Relaxed crystal structures

WS2 (C2/m), relaxed in r2SCAN+D4:
{"group": "C2/m", "cell": {"a": 12.855, "b": 3.248, "c": 5.712, "beta": 111.86}, "sites": [["W", "4i", 0.2555, 0, 0.2011], ["S", "4i", 0.3931, 0.5, 0.2099], ["S", "4i", 0.3573, 0, 0.6747]]}

WS3Cl (P-1), relaxed in r2SCAN+D4:
{"group": "P-1", "cell": {"a": 6.164, "b": 6.287, "c": 6.768, "alpha": 79.76, "beta": 101.06, "gamma": 59.24}, "sites": [["W", "2i", 0.1476, 0.1154, -0.0008], ["S", "2i", 0.3428, 0.6517, 0.1463], ["S", "2i", 0.1452, 0.8599, 0.3192], ["S", "2i", 0.4293, 0.9839, 0.782], ["Cl", "2i", 0.9842, 0.4301, 0.2207]]}

NeWS2 (P-6m2), relaxed in r2SCAN+D4:
{"group": "P-6m2", "cell": {"a": 3.171, "c": 8.872}, "sites": [["W", "1a", 0, 0, 0], ["S", "2h", "1/3", "2/3", 0.1759], ["Ne", "1b", 0, 0, 0.5]]}

NeWS2 (P-6m2), relaxed in r2SCAN+rVV10:
{"group": "P-6m2", "cell": {"a": 3.167, "c": 8.738}, "sites": [["W", "1a", 0, 0, 0], ["S", "2h", "1/3", "2/3", 0.1789], ["Ne", "1b", 0, 0, 0.5]]}

WOS2 (Pmn21), relaxed in r2SCAN+D4:
{"group": "Pmn2_1", "cell": {"a": 3.223, "b": 7.586, "c": 5.554}, "sites": [["W", "2a", 0, 0.0022, 0], ["S", "2a", 0, 0.1955, 0.3371], ["S", "2a", 0, 0.7951, 0.3306], ["O", "2a", 0, 0.3889, 0.3459]]}

WOS2 (P4212), relaxed in r2SCAN+D4:
{"group": "P42_12", "cell": {"a": 6.04, "c": 3.825}, "sites": [["W", "2c", 0, 0.5, 0.0472], ["O", "2c", 0, 0.5, 0.5138], ["S", "4e", 0.131, 0.131, 0]]}

WOS2 (C2221), relaxed in r2SCAN+D4:
{"group": "C222_1", "cell": {"a": 10.637, "b": 5.858, "c": 5.814}, "sites": [["W", "4a", 0.3089, 0, 0], ["O", "4a", 0.467, 0, 0], ["S", "8c", 0.2435, 0.1363, 0.6404]]}

ZnW2O2S5 (C2), relaxed in r2SCAN+D4:
{"group": "C2", "cell": {"a": 11.661, "b": 5.085, "c": 8.407, "beta": 102.84}, "sites": [["Zn", "2a", 0, 0, 0], ["W", "4c", 0.9377, 0.5062, 0.2775], ["S", "4c", 0.0851, 0.2832, 0.2176], ["S", "4c", 0.8509, 0.7596, 0.073], ["S", "2b", 0, 0.7789, 0.5], ["O", "4c", 0.8321, 0.295, 0.3074]]}

ZnW2S7 (C2), relaxed in r2SCAN+D4:
{"group": "C2", "cell": {"a": 11.683, "b": 5.259, "c": 8.245, "beta": 97.51}, "sites": [["Zn", "2a", 0, 0, 0], ["W", "4c", 0.9302, 0.5244, 0.285], ["S", "4c", 0.0694, 0.2897, 0.2095], ["S", "4c", 0.85, 0.7705, 0.0853], ["S", "2b", 0, 0.7848, 0.5], ["S", "4c", 0.7949, 0.2917, 0.3466]]}

CdW2O2S5 (C2), relaxed in r2SCAN+D4:
{"group": "C2", "cell": {"a": 11.819, "b": 5.174, "c": 8.722, "beta": 107.24}, "sites": [["Cd", "2a", 0, 0, 0], ["W", "4c", 0.9437, 0.4942, 0.2815], ["S", "4c", 0.0976, 0.3009, 0.2374], ["S", "4c", 0.8454, 0.7298, 0.0747], ["S", "2b", 0, 0.7697, 0.5], ["O", "4c", 0.8457, 0.2695, 0.3052]]}
